Relaxed crystal structures

CaPt2 (Fd-3m), relaxed in PBEsol:
{"group": "Fd-3m", "origin": 2, "cell": {"a": 7.604}, "sites": [["Ca", "8a", 0.125, 0.125, 0.125], ["Pt", "16d", 0.5, 0.5, 0.5]]}
